Relaxed structures from a DFT study of the reaction Zn* + WF6(g) → [1 W in Zn's place, with 4 F adsorbed]* + ZnF2(g) at a top Zn atom (originally bonded to 3 O) on bare wurtzite ZnO(10-10)

They can include metastable forms and reference structures, such as a clean host or a free molecule. Learned potentials proposed many of the starting structures, and made any amorphous part.

A slab (F4O64WZn63), relaxed in r2SCAN+rVV10 with the first 64 atoms held:
132
Lattice="12.232 0 0 -5.4269 10.9622 0 0 0 30" pbc="T T F"
O 2.527 0.332 6
O 8.643 0.332 6
O 4.228 3.072 6
O 10.344 3.072 6
O -0.187 5.813 6
O 5.929 5.813 6
O 1.514 8.554 6
O 7.63 8.554 6
Zn 0.992 1.289 6.344
Zn 7.108 1.289 6.344
Zn 2.693 4.03 6.344
Zn 8.809 4.03 6.344
Zn -1.722 6.77 6.344
Zn 4.394 6.77 6.344
Zn -0.02 9.511 6.344
Zn 6.096 9.511 6.344
Zn 3.892 1.382 6.815
Zn 10.008 1.382 6.815
Zn -0.522 4.123 6.815
Zn 5.593 4.123 6.815
Zn 1.179 6.863 6.815
Zn 7.295 6.863 6.815
Zn -3.236 9.604 6.815
Zn 2.88 9.604 6.815
O 5.562 0.35 6.964
O 11.678 0.35 6.964
O 1.147 3.091 6.964
O 7.263 3.091 6.964
O 2.848 5.832 6.964
O 8.964 5.832 6.964
O -1.566 8.572 6.964
O 4.55 8.572 6.964
O 3.349 1.715 8.765
O 9.465 1.715 8.765
O -1.066 4.455 8.765
O 5.05 4.455 8.765
O 0.635 7.196 8.765
O 6.751 7.196 8.765
O -3.779 9.936 8.765
O 2.336 9.936 8.765
Zn 6.102 0.01 8.878
Zn 12.218 0.01 8.878
Zn 1.687 2.75 8.878
Zn 7.803 2.75 8.878
Zn 3.389 5.491 8.878
Zn 9.505 5.491 8.878
Zn -1.026 8.231 8.878
Zn 5.09 8.231 8.878
Zn 3.021 0.02 9.675
Zn 9.136 0.02 9.675
Zn 4.722 2.76 9.675
Zn 10.838 2.76 9.675
Zn 0.307 5.501 9.675
Zn 6.423 5.501 9.675
Zn 2.008 8.242 9.675
Zn 8.124 8.242 9.675
O 0.285 1.722 9.758
O 6.401 1.722 9.758
O 1.986 4.463 9.758
O 8.102 4.463 9.758
O -2.428 7.203 9.758
O 3.688 7.203 9.758
O -0.727 9.944 9.758
O 5.389 9.944 9.758
O 2.441 0.358 11.526
O 8.611 0.379 11.538
O 1.507 8.529 11.546
O 7.612 8.565 11.55
Zn 0.784 1.414 11.647
Zn 6.925 1.402 11.633
O 4.17 3.101 11.56
O 10.32 3.061 11.61
Zn 8.651 4.117 11.616
O -0.156 5.827 11.602
O 5.896 5.809 11.605
Zn -1.835 6.837 11.602
Zn 4.207 6.856 11.643
Zn -0.134 9.592 11.597
Zn 5.951 9.618 11.618
Zn 2.491 4.145 11.659
Zn -3.139 9.582 12.334
O 5.48 0.375 12.411
Zn 7.322 6.854 12.408
Zn 2.908 9.607 12.41
Zn 3.804 1.396 12.49
O 7.247 3.118 12.524
Zn -0.519 4.124 12.492
Zn 5.527 4.095 12.531
O 8.984 5.833 12.51
O -1.519 8.535 12.504
O 4.592 8.572 12.544
O 11.629 0.345 12.565
Zn 9.931 1.363 12.566
O 1.131 3.082 12.585
O 2.857 5.824 12.594
Zn 1.206 6.904 12.586
O 2.195 9.967 14.135
O -3.775 9.836 14.176
Zn 0.457 10.923 14.284
Zn -0.055 0.162 14.422
O 3.367 1.646 14.355
Zn 7.794 2.875 14.414
O -1.108 4.559 14.413
Zn 9.453 5.579 14.422
O 6.865 7.212 14.381
Zn -1.074 8.333 14.43
O 9.429 1.663 14.5
Zn 1.754 2.721 14.541
O 5.061 4.355 14.5
O 0.598 7.292 14.49
Zn 4.938 8.253 14.45
Zn 3.388 5.484 14.557
Zn -1.301 2.741 15.034
Zn 0.507 5.461 15.009
O -2.848 7.488 15.038
Zn 6.54 5.397 15.06
O 6.587 1.583 15.195
O 0.257 1.765 15.307
O 1.992 4.44 15.32
O 8.153 4.521 15.311
O 3.636 7.228 15.271
Zn 2.134 8.406 15.312
O 6.211 9.451 15.31
O -0.769 9.937 15.325
Zn 8.256 0.36 15.435
Zn 4.872 2.547 15.351
W 7.9 8.555 15.381
Zn 3.338 0.226 15.788
F -3.475 9.86 16.62
F 2.686 9.866 16.663
F 3.997 1.706 16.887
F 7.494 7.743 17.025

A slab (F4O64WZn63), relaxed in r2SCAN+rVV10 with the first 64 atoms held:
132
Lattice="12.232 0 0 -5.4269 10.9622 0 0 0 30" pbc="T T F"
O 2.527 0.332 6
O 8.643 0.332 6
O 4.228 3.072 6
O 10.344 3.072 6
O -0.187 5.813 6
O 5.929 5.813 6
O 1.514 8.554 6
O 7.63 8.554 6
Zn 0.992 1.289 6.344
Zn 7.108 1.289 6.344
Zn 2.693 4.03 6.344
Zn 8.809 4.03 6.344
Zn -1.722 6.77 6.344
Zn 4.394 6.77 6.344
Zn -0.02 9.511 6.344
Zn 6.096 9.511 6.344
Zn 3.892 1.382 6.815
Zn 10.008 1.382 6.815
Zn -0.522 4.123 6.815
Zn 5.593 4.123 6.815
Zn 1.179 6.863 6.815
Zn 7.295 6.863 6.815
Zn -3.236 9.604 6.815
Zn 2.88 9.604 6.815
O 5.562 0.35 6.964
O 11.678 0.35 6.964
O 1.147 3.091 6.964
O 7.263 3.091 6.964
O 2.848 5.832 6.964
O 8.964 5.832 6.964
O -1.566 8.572 6.964
O 4.55 8.572 6.964
O 3.349 1.715 8.765
O 9.465 1.715 8.765
O -1.066 4.455 8.765
O 5.05 4.455 8.765
O 0.635 7.196 8.765
O 6.751 7.196 8.765
O -3.779 9.936 8.765
O 2.336 9.936 8.765
Zn 6.102 0.01 8.878
Zn 12.218 0.01 8.878
Zn 1.687 2.75 8.878
Zn 7.803 2.75 8.878
Zn 3.389 5.491 8.878
Zn 9.505 5.491 8.878
Zn -1.026 8.231 8.878
Zn 5.09 8.231 8.878
Zn 3.021 0.02 9.675
Zn 9.136 0.02 9.675
Zn 4.722 2.76 9.675
Zn 10.838 2.76 9.675
Zn 0.307 5.501 9.675
Zn 6.423 5.501 9.675
Zn 2.008 8.242 9.675
Zn 8.124 8.242 9.675
O 0.285 1.722 9.758
O 6.401 1.722 9.758
O 1.986 4.463 9.758
O 8.102 4.463 9.758
O -2.428 7.203 9.758
O 3.688 7.203 9.758
O -0.727 9.944 9.758
O 5.389 9.944 9.758
O 2.437 0.34 11.544
O 8.613 0.38 11.539
O 1.488 8.525 11.544
Zn 0.781 1.41 11.649
Zn 6.923 1.399 11.633
O 10.325 3.039 11.612
O 4.198 3.143 11.557
Zn 8.652 4.087 11.608
O -0.152 5.836 11.602
O 5.89 5.806 11.582
Zn 4.207 6.847 11.636
Zn -1.827 6.855 11.601
O 7.637 8.592 11.562
Zn -0.161 9.578 11.602
Zn 5.957 9.614 11.615
Zn 2.5 4.153 11.658
Zn 7.352 6.827 12.329
O 5.481 0.362 12.412
Zn 3.83 1.419 12.412
Zn 2.887 9.61 12.399
O 7.239 3.111 12.52
Zn -0.527 4.13 12.479
O 9.007 5.808 12.475
O -1.55 8.546 12.532
O 4.571 8.579 12.51
Zn -3.174 9.609 12.453
O 11.65 0.326 12.592
Zn 9.942 1.344 12.575
O 1.125 3.091 12.564
Zn 5.544 4.13 12.585
O 2.864 5.825 12.609
Zn 1.213 6.901 12.595
O 2.191 9.954 14.137
O 6.854 7.21 14.213
O 3.375 1.733 14.259
Zn 0.457 10.894 14.283
Zn 7.761 2.872 14.414
O -1.101 4.545 14.405
Zn 9.429 5.524 14.386
Zn 4.922 8.218 14.391
Zn -1.097 8.282 14.449
O -3.699 9.85 14.414
Zn 12.159 0.133 14.468
O 9.419 1.653 14.501
Zn 1.726 2.744 14.511
O 0.599 7.29 14.499
O 5.116 4.406 14.56
Zn 3.407 5.474 14.575
Zn -1.313 2.73 15.033
Zn 0.504 5.457 15.009
O -2.865 7.436 15.029
O 6.559 1.565 15.188
O 0.258 1.76 15.3
Zn 4.873 2.587 15.339
O 1.994 4.442 15.322
O 8.146 4.495 15.301
Zn 6.548 5.483 15.299
O 3.642 7.224 15.281
Zn 2.144 8.398 15.322
O 6.193 9.408 15.287
O -0.797 9.908 15.326
Zn 8.247 0.359 15.433
W 7.822 8.408 15.382
Zn 3.352 0.265 15.546
F 7.042 7.026 16.633
F 2.671 9.873 16.666
F 3.911 1.672 16.792
F -3.877 9.116 17.021

A slab (F4O64WZn63), relaxed in r2SCAN+rVV10 with the first 64 atoms held:
132
Lattice="12.232 0 0 -5.4269 10.9622 0 0 0 30" pbc="T T F"
O 2.527 0.332 6
O 8.643 0.332 6
O 4.228 3.072 6
O 10.344 3.072 6
O -0.187 5.813 6
O 5.929 5.813 6
O 1.514 8.554 6
O 7.63 8.554 6
Zn 0.992 1.289 6.344
Zn 7.108 1.289 6.344
Zn 2.693 4.03 6.344
Zn 8.809 4.03 6.344
Zn -1.722 6.77 6.344
Zn 4.394 6.77 6.344
Zn -0.02 9.511 6.344
Zn 6.096 9.511 6.344
Zn 3.892 1.382 6.815
Zn 10.008 1.382 6.815
Zn -0.522 4.123 6.815
Zn 5.593 4.123 6.815
Zn 1.179 6.863 6.815
Zn 7.295 6.863 6.815
Zn -3.236 9.604 6.815
Zn 2.88 9.604 6.815
O 5.562 0.35 6.964
O 11.678 0.35 6.964
O 1.147 3.091 6.964
O 7.263 3.091 6.964
O 2.848 5.832 6.964
O 8.964 5.832 6.964
O -1.566 8.572 6.964
O 4.55 8.572 6.964
O 3.349 1.715 8.765
O 9.465 1.715 8.765
O -1.066 4.455 8.765
O 5.05 4.455 8.765
O 0.635 7.196 8.765
O 6.751 7.196 8.765
O -3.779 9.936 8.765
O 2.336 9.936 8.765
Zn 6.102 0.01 8.878
Zn 12.218 0.01 8.878
Zn 1.687 2.75 8.878
Zn 7.803 2.75 8.878
Zn 3.389 5.491 8.878
Zn 9.505 5.491 8.878
Zn -1.026 8.231 8.878
Zn 5.09 8.231 8.878
Zn 3.021 0.02 9.675
Zn 9.136 0.02 9.675
Zn 4.722 2.76 9.675
Zn 10.838 2.76 9.675
Zn 0.307 5.501 9.675
Zn 6.423 5.501 9.675
Zn 2.008 8.242 9.675
Zn 8.124 8.242 9.675
O 0.285 1.722 9.758
O 6.401 1.722 9.758
O 1.986 4.463 9.758
O 8.102 4.463 9.758
O -2.428 7.203 9.758
O 3.688 7.203 9.758
O -0.727 9.944 9.758
O 5.389 9.944 9.758
O 8.563 0.417 11.521
O 5.902 5.828 11.549
O 1.441 8.549 11.518
O 7.61 8.578 11.548
O 2.457 0.302 11.582
Zn 0.797 1.379 11.63
Zn 6.869 1.423 11.648
O 4.217 3.118 11.593
O 10.321 3.053 11.582
Zn 8.668 4.117 11.629
Zn 2.521 4.155 11.648
O -0.134 5.825 11.591
Zn -1.804 6.849 11.623
Zn 4.229 6.874 11.628
Zn -0.226 9.581 11.635
Zn 5.944 9.612 11.612
Zn 7.424 6.792 12.26
Zn -0.481 4.097 12.446
Zn 2.806 9.653 12.36
O 5.449 0.37 12.477
O 11.59 0.363 12.527
Zn 3.79 1.424 12.464
Zn 9.897 1.379 12.539
O 7.235 3.131 12.532
O 4.496 8.635 12.462
Zn -3.214 9.535 12.509
O 1.185 3.046 12.558
Zn 5.56 4.193 12.561
O 2.909 5.82 12.585
O 9.046 5.814 12.56
Zn 1.252 6.892 12.553
O -1.552 8.51 12.63
F 6.52 7.217 13.978
O 2.231 9.982 14.153
O -1.081 4.402 14.295
Zn 4.767 8.335 14.339
O -3.89 9.949 14.326
Zn 0.477 10.864 14.344
Zn -0.074 0.181 14.365
O 3.366 1.745 14.438
Zn 7.799 2.924 14.426
O 0.794 7.329 14.41
O 9.403 1.67 14.497
Zn 1.671 2.831 14.542
O 5.089 4.491 14.526
Zn -2.702 5.497 14.517
Zn -0.95 8.204 14.544
Zn 3.326 5.539 14.579
F -3.305 7.602 14.848
Zn 4.985 2.625 15.003
Zn -1.274 2.668 15.029
Zn 0.336 5.548 15.145
Zn -2.398 10.914 15.087
O 6.56 1.591 15.206
O 0.299 1.73 15.343
O 1.894 4.535 15.318
O 8.064 4.585 15.266
Zn 2.18 8.405 15.349
O 5.964 9.541 15.331
O -0.854 9.924 15.324
Zn 8.314 0.36 15.429
Zn 6.466 5.572 15.416
O 3.69 7.238 15.356
F -1.324 6.543 15.745
W 7.529 8.631 15.767
O 6.87 7.14 16.492
F 2.629 9.919 16.69
O -3.972 9.475 17.052

A slab (F4O64WZn63), relaxed in r2SCAN+rVV10 with the first 64 atoms held:
132
Lattice="12.232 0 0 -5.4269 10.9622 0 0 0 30" pbc="T T F"
O 2.527 0.332 6
O 8.643 0.332 6
O 4.228 3.072 6
O 10.344 3.072 6
O -0.187 5.813 6
O 5.929 5.813 6
O 1.514 8.554 6
O 7.63 8.554 6
Zn 0.992 1.289 6.344
Zn 7.108 1.289 6.344
Zn 2.693 4.03 6.344
Zn 8.809 4.03 6.344
Zn -1.722 6.77 6.344
Zn 4.394 6.77 6.344
Zn -0.02 9.511 6.344
Zn 6.096 9.511 6.344
Zn 3.892 1.382 6.815
Zn 10.008 1.382 6.815
Zn -0.522 4.123 6.815
Zn 5.593 4.123 6.815
Zn 1.179 6.863 6.815
Zn 7.295 6.863 6.815
Zn -3.236 9.604 6.815
Zn 2.88 9.604 6.815
O 5.562 0.35 6.964
O 11.678 0.35 6.964
O 1.147 3.091 6.964
O 7.263 3.091 6.964
O 2.848 5.832 6.964
O 8.964 5.832 6.964
O -1.566 8.572 6.964
O 4.55 8.572 6.964
O 3.349 1.715 8.765
O 9.465 1.715 8.765
O -1.066 4.455 8.765
O 5.05 4.455 8.765
O 0.635 7.196 8.765
O 6.751 7.196 8.765
O -3.779 9.936 8.765
O 2.336 9.936 8.765
Zn 6.102 0.01 8.878
Zn 12.218 0.01 8.878
Zn 1.687 2.75 8.878
Zn 7.803 2.75 8.878
Zn 3.389 5.491 8.878
Zn 9.505 5.491 8.878
Zn -1.026 8.231 8.878
Zn 5.09 8.231 8.878
Zn 3.021 0.02 9.675
Zn 9.136 0.02 9.675
Zn 4.722 2.76 9.675
Zn 10.838 2.76 9.675
Zn 0.307 5.501 9.675
Zn 6.423 5.501 9.675
Zn 2.008 8.242 9.675
Zn 8.124 8.242 9.675
O 0.285 1.722 9.758
O 6.401 1.722 9.758
O 1.986 4.463 9.758
O 8.102 4.463 9.758
O -2.428 7.203 9.758
O 3.688 7.203 9.758
O -0.727 9.944 9.758
O 5.389 9.944 9.758
O 7.594 8.554 11.535
O 2.48 0.32 11.574
O 8.612 0.355 11.564
Zn 0.844 1.413 11.631
Zn 6.934 1.408 11.619
O 4.202 3.081 11.592
O 10.328 3.131 11.553
Zn 8.652 4.181 11.627
O -0.202 5.829 11.565
O 5.909 5.813 11.609
Zn 4.221 6.831 11.628
Zn -1.878 6.872 11.63
O 1.482 8.53 11.559
Zn -0.201 9.563 11.612
Zn 5.946 9.61 11.615
Zn 2.524 4.118 11.658
O 5.542 0.332 12.425
Zn 10.011 1.409 12.417
Zn 2.891 9.586 12.408
O 11.662 0.363 12.492
Zn 3.863 1.36 12.514
O 7.247 3.126 12.458
Zn -0.496 4.123 12.47
Zn 1.2 6.834 12.483
Zn 7.299 6.881 12.482
O 4.56 8.558 12.502
Zn -3.243 9.575 12.459
O 1.161 3.074 12.606
Zn 5.556 4.121 12.564
O 2.877 5.803 12.613
O 8.969 5.866 12.562
O -1.583 8.564 12.566
O -4.198 9.655 14.224
O 9.532 1.865 14.295
Zn 7.818 2.944 14.334
O 2.271 9.834 14.275
Zn 0.546 10.892 14.283
Zn 12.123 0.143 14.395
O 3.475 1.577 14.412
O -1.065 4.559 14.376
O 0.544 7.165 14.376
O 6.744 7.357 14.383
Zn 4.941 8.248 14.404
Zn -2.737 5.6 14.495
Zn -1.115 8.279 14.505
Zn 1.841 2.636 14.559
O 5.189 4.366 14.562
Zn 3.49 5.407 14.572
F 4.958 10.203 14.917
Zn 8.579 0.385 14.966
Zn -1.173 2.758 14.999
Zn 0.572 5.349 14.969
Zn 2.093 8.09 15.01
O 6.76 1.518 15.114
O -2.695 7.41 15.233
O 0.318 1.707 15.315
Zn 5.04 2.522 15.324
O 2.075 4.377 15.321
O 8.178 4.504 15.272
Zn 6.599 5.505 15.312
O 3.691 7.181 15.311
O -0.577 9.858 15.349
W 7.912 8.413 15.603
Zn 3.572 0.171 15.879
O 6.727 9.152 16.607
F -3.031 9.643 16.572
F 7.483 6.757 16.69
F 4.266 1.67 16.911

A slab (F4O64WZn63), relaxed in r2SCAN+rVV10 with the first 64 atoms held:
132
Lattice="12.232 0 0 -5.4269 10.9622 0 0 0 30" pbc="T T F"
O 2.527 0.332 6
O 8.643 0.332 6
O 4.228 3.072 6
O 10.344 3.072 6
O -0.187 5.813 6
O 5.929 5.813 6
O 1.514 8.554 6
O 7.63 8.554 6
Zn 0.992 1.289 6.344
Zn 7.108 1.289 6.344
Zn 2.693 4.03 6.344
Zn 8.809 4.03 6.344
Zn -1.722 6.77 6.344
Zn 4.394 6.77 6.344
Zn -0.02 9.511 6.344
Zn 6.096 9.511 6.344
Zn 3.892 1.382 6.815
Zn 10.008 1.382 6.815
Zn -0.522 4.123 6.815
Zn 5.593 4.123 6.815
Zn 1.179 6.863 6.815
Zn 7.295 6.863 6.815
Zn -3.236 9.604 6.815
Zn 2.88 9.604 6.815
O 5.562 0.35 6.964
O 11.678 0.35 6.964
O 1.147 3.091 6.964
O 7.263 3.091 6.964
O 2.848 5.832 6.964
O 8.964 5.832 6.964
O -1.566 8.572 6.964
O 4.55 8.572 6.964
O 3.349 1.715 8.765
O 9.465 1.715 8.765
O -1.066 4.455 8.765
O 5.05 4.455 8.765
O 0.635 7.196 8.765
O 6.751 7.196 8.765
O -3.779 9.936 8.765
O 2.336 9.936 8.765
Zn 6.102 0.01 8.878
Zn 12.218 0.01 8.878
Zn 1.687 2.75 8.878
Zn 7.803 2.75 8.878
Zn 3.389 5.491 8.878
Zn 9.505 5.491 8.878
Zn -1.026 8.231 8.878
Zn 5.09 8.231 8.878
Zn 3.021 0.02 9.675
Zn 9.136 0.02 9.675
Zn 4.722 2.76 9.675
Zn 10.838 2.76 9.675
Zn 0.307 5.501 9.675
Zn 6.423 5.501 9.675
Zn 2.008 8.242 9.675
Zn 8.124 8.242 9.675
O 0.285 1.722 9.758
O 6.401 1.722 9.758
O 1.986 4.463 9.758
O 8.102 4.463 9.758
O -2.428 7.203 9.758
O 3.688 7.203 9.758
O -0.727 9.944 9.758
O 5.389 9.944 9.758
O 8.584 0.353 11.546
O 5.861 5.87 11.535
O 1.461 8.537 11.548
O 7.594 8.594 11.528
O 2.489 0.36 11.589
Zn 0.805 1.393 11.642
Zn 6.903 1.394 11.632
O 10.349 3.028 11.58
O 4.204 3.136 11.571
Zn 8.684 4.064 11.594
O -0.189 5.781 11.571
Zn -1.831 6.844 11.602
Zn -0.197 9.597 11.612
Zn 2.524 4.171 11.655
Zn 4.21 6.949 11.705
Zn 5.892 9.577 11.658
Zn 7.405 6.788 12.19
Zn 2.835 9.618 12.445
O 5.469 0.369 12.459
Zn 9.984 1.315 12.498
Zn 3.842 1.467 12.497
O 7.234 3.119 12.463
Zn -0.509 4.083 12.483
Zn 5.573 4.196 12.535
O 9.02 5.78 12.484
Zn 1.173 6.851 12.486
O -1.58 8.545 12.502
Zn -3.242 9.588 12.458
O 11.678 0.307 12.583
O 1.177 3.071 12.584
O 2.854 5.857 12.591
O 4.53 8.642 12.705
F 6.973 7.278 14.048
O 2.1 9.869 14.232
O 9.423 1.732 14.34
Zn 7.776 2.905 14.337
Zn 0.418 10.902 14.336
Zn 0.08 0.016 14.432
O -1.13 4.473 14.384
O 5.17 4.488 14.412
Zn 9.383 5.472 14.414
O 0.425 7.143 14.366
Zn -1.195 8.251 14.424
O -3.682 9.828 14.375
O 3.499 1.739 14.497
Zn 1.769 2.739 14.538
Zn 3.499 5.496 14.549
Zn 4.643 8.646 14.774
Zn -1.263 2.628 14.973
Zn 0.488 5.327 14.964
Zn 1.938 8.138 15.011
O -2.858 7.371 15.089
Zn -2.276 10.914 15.086
O 6.627 1.532 15.177
Zn 8.305 0.418 15.291
O 0.318 1.692 15.259
Zn 5.017 2.702 15.346
O 8.14 4.441 15.347
O 2.055 4.456 15.295
O 3.536 7.246 15.327
O 6.347 9.306 15.368
O -0.777 9.846 15.37
W 7.807 8.201 15.667
Zn 6.442 5.088 15.878
F 4.02 10.143 16.108
O 7.015 6.9 16.533
F 5.449 3.764 16.925
F -3.671 9.15 17.066

A slab (F4O64WZn63), relaxed in r2SCAN+rVV10 with the first 64 atoms held:
132
Lattice="12.232 0 0 -5.4269 10.9622 0 0 0 30" pbc="T T F"
O 2.527 0.332 6
O 8.643 0.332 6
O 4.228 3.072 6
O 10.344 3.072 6
O -0.187 5.813 6
O 5.929 5.813 6
O 1.514 8.554 6
O 7.63 8.554 6
Zn 0.992 1.289 6.344
Zn 7.108 1.289 6.344
Zn 2.693 4.03 6.344
Zn 8.809 4.03 6.344
Zn -1.722 6.77 6.344
Zn 4.394 6.77 6.344
Zn -0.02 9.511 6.344
Zn 6.096 9.511 6.344
Zn 3.892 1.382 6.815
Zn 10.008 1.382 6.815
Zn -0.522 4.123 6.815
Zn 5.593 4.123 6.815
Zn 1.179 6.863 6.815
Zn 7.295 6.863 6.815
Zn -3.236 9.604 6.815
Zn 2.88 9.604 6.815
O 5.562 0.35 6.964
O 11.678 0.35 6.964
O 1.147 3.091 6.964
O 7.263 3.091 6.964
O 2.848 5.832 6.964
O 8.964 5.832 6.964
O -1.566 8.572 6.964
O 4.55 8.572 6.964
O 3.349 1.715 8.765
O 9.465 1.715 8.765
O -1.066 4.455 8.765
O 5.05 4.455 8.765
O 0.635 7.196 8.765
O 6.751 7.196 8.765
O -3.779 9.936 8.765
O 2.336 9.936 8.765
Zn 6.102 0.01 8.878
Zn 12.218 0.01 8.878
Zn 1.687 2.75 8.878
Zn 7.803 2.75 8.878
Zn 3.389 5.491 8.878
Zn 9.505 5.491 8.878
Zn -1.026 8.231 8.878
Zn 5.09 8.231 8.878
Zn 3.021 0.02 9.675
Zn 9.136 0.02 9.675
Zn 4.722 2.76 9.675
Zn 10.838 2.76 9.675
Zn 0.307 5.501 9.675
Zn 6.423 5.501 9.675
Zn 2.008 8.242 9.675
Zn 8.124 8.242 9.675
O 0.285 1.722 9.758
O 6.401 1.722 9.758
O 1.986 4.463 9.758
O 8.102 4.463 9.758
O -2.428 7.203 9.758
O 3.688 7.203 9.758
O -0.727 9.944 9.758
O 5.389 9.944 9.758
O 7.617 8.589 11.533
O 2.522 0.331 11.617
O 8.605 0.348 11.569
Zn 0.855 1.384 11.635
Zn 6.915 1.383 11.629
O 4.224 3.109 11.587
O 10.345 3.085 11.562
Zn 8.665 4.118 11.594
O -0.213 5.813 11.57
O 5.926 5.862 11.575
Zn 4.215 6.829 11.623
Zn -1.887 6.862 11.62
O 1.442 8.537 11.552
Zn -0.232 9.592 11.616
Zn 5.938 9.6 11.62
Zn 2.541 4.135 11.653
Zn 10.04 1.351 12.438
Zn 2.839 9.592 12.423
O 5.516 0.338 12.486
O 11.708 0.327 12.542
Zn 3.88 1.43 12.534
O 7.255 3.104 12.452
Zn -0.475 4.09 12.452
Zn 5.602 4.176 12.538
O 8.947 5.826 12.512
Zn 1.195 6.831 12.461
Zn 7.307 6.9 12.486
O -1.608 8.555 12.546
O 4.507 8.571 12.459
O 1.193 3.061 12.597
O 2.866 5.818 12.61
Zn -3.298 9.59 12.56
O 6.839 7.737 14.22
O 9.49 1.853 14.279
Zn 7.769 2.916 14.329
Zn 4.94 8.244 14.344
O 2.168 9.815 14.291
O -1.064 4.506 14.356
O 5.26 4.45 14.438
Zn 9.397 5.352 14.354
O 0.544 7.156 14.379
Zn -1.043 8.284 14.409
Zn 0.461 10.887 14.381
Zn 12.178 0.034 14.471
O 3.529 1.695 14.528
O -3.842 9.869 14.471
Zn 1.807 2.703 14.554
Zn 3.568 5.406 14.567
F 4.875 10.232 14.774
Zn 8.525 0.37 14.949
Zn -1.195 2.687 14.989
Zn 0.552 5.33 14.955
F -2.723 7.272 14.961
Zn 2.133 8.045 14.99
O 6.723 1.488 15.154
Zn -2.362 10.869 15.154
O 0.337 1.697 15.297
Zn 5.086 2.638 15.346
O 2.097 4.43 15.31
O 3.733 7.19 15.31
O 8.206 4.392 15.388
O -0.793 9.88 15.357
W 7.673 8.255 15.841
Zn 6.523 5.05 15.976
O 6.542 9.384 16.462
O 7.211 6.759 16.668
F -3.075 8.868 16.846
F 5.5 3.688 16.937

A slab (F4O64WZn63), relaxed in r2SCAN+rVV10 with the first 64 atoms held:
132
Lattice="12.232 0 0 -5.4269 10.9622 0 0 0 30" pbc="T T F"
O 2.527 0.332 6
O 8.643 0.332 6
O 4.228 3.072 6
O 10.344 3.072 6
O -0.187 5.813 6
O 5.929 5.813 6
O 1.514 8.554 6
O 7.63 8.554 6
Zn 0.992 1.289 6.344
Zn 7.108 1.289 6.344
Zn 2.693 4.03 6.344
Zn 8.809 4.03 6.344
Zn -1.722 6.77 6.344
Zn 4.394 6.77 6.344
Zn -0.02 9.511 6.344
Zn 6.096 9.511 6.344
Zn 3.892 1.382 6.815
Zn 10.008 1.382 6.815
Zn -0.522 4.123 6.815
Zn 5.593 4.123 6.815
Zn 1.179 6.863 6.815
Zn 7.295 6.863 6.815
Zn -3.236 9.604 6.815
Zn 2.88 9.604 6.815
O 5.562 0.35 6.964
O 11.678 0.35 6.964
O 1.147 3.091 6.964
O 7.263 3.091 6.964
O 2.848 5.832 6.964
O 8.964 5.832 6.964
O -1.566 8.572 6.964
O 4.55 8.572 6.964
O 3.349 1.715 8.765
O 9.465 1.715 8.765
O -1.066 4.455 8.765
O 5.05 4.455 8.765
O 0.635 7.196 8.765
O 6.751 7.196 8.765
O -3.779 9.936 8.765
O 2.336 9.936 8.765
Zn 6.102 0.01 8.878
Zn 12.218 0.01 8.878
Zn 1.687 2.75 8.878
Zn 7.803 2.75 8.878
Zn 3.389 5.491 8.878
Zn 9.505 5.491 8.878
Zn -1.026 8.231 8.878
Zn 5.09 8.231 8.878
Zn 3.021 0.02 9.675
Zn 9.136 0.02 9.675
Zn 4.722 2.76 9.675
Zn 10.838 2.76 9.675
Zn 0.307 5.501 9.675
Zn 6.423 5.501 9.675
Zn 2.008 8.242 9.675
Zn 8.124 8.242 9.675
O 0.285 1.722 9.758
O 6.401 1.722 9.758
O 1.986 4.463 9.758
O 8.102 4.463 9.758
O -2.428 7.203 9.758
O 3.688 7.203 9.758
O -0.727 9.944 9.758
O 5.389 9.944 9.758
O 2.435 0.36 11.529
O 8.607 0.381 11.536
O 1.518 8.534 11.547
O 7.592 8.552 11.533
Zn 6.921 1.405 11.634
O 4.163 3.089 11.567
O 10.319 3.074 11.61
Zn 8.646 4.134 11.619
O -0.146 5.83 11.601
O 5.899 5.806 11.601
Zn -1.827 6.828 11.601
Zn 4.213 6.854 11.642
Zn -0.117 9.596 11.599
Zn 5.947 9.622 11.62
Zn 0.77 1.409 11.656
Zn 2.49 4.144 11.661
Zn -3.104 9.532 12.187
O 5.471 0.382 12.408
Zn 2.923 9.608 12.419
Zn 3.791 1.395 12.517
O 7.25 3.119 12.523
Zn -0.519 4.133 12.497
Zn 5.525 4.096 12.525
O 8.982 5.85 12.506
Zn 7.3 6.87 12.469
O -1.503 8.531 12.51
O 4.596 8.571 12.547
O 11.615 0.343 12.584
Zn 9.92 1.378 12.555
O 1.126 3.079 12.59
O 2.859 5.823 12.594
Zn 1.214 6.91 12.588
F -3.872 9.755 14.01
O 2.189 9.983 14.132
Zn 0.454 10.935 14.278
O 3.344 1.612 14.39
Zn 7.798 2.883 14.413
O -1.119 4.609 14.411
Zn 9.423 5.629 14.418
O 6.84 7.191 14.391
Zn 5.045 8.168 14.426
Zn 12.032 0.179 14.473
O 9.443 1.665 14.498
Zn 1.741 2.709 14.547
O 5.058 4.335 14.496
O 0.608 7.312 14.489
Zn -1.072 8.349 14.45
Zn 3.395 5.481 14.559
Zn -1.323 2.802 15.03
Zn 6.541 5.395 15.041
Zn 0.516 5.481 15.001
O -2.853 7.547 15.084
O 6.592 1.59 15.194
O 0.216 1.782 15.303
Zn 4.868 2.541 15.347
O 1.987 4.438 15.31
O 8.166 4.522 15.314
O 3.667 7.232 15.258
Zn 2.182 8.415 15.287
O -0.763 9.96 15.33
Zn 8.253 0.373 15.432
O 6.286 9.452 15.356
W 7.923 8.547 15.664
Zn 3.346 0.224 15.881
O -3.482 9.856 16.485
F 2.745 9.876 16.655
F 4.035 1.722 16.921
F 7.404 7.499 17.088
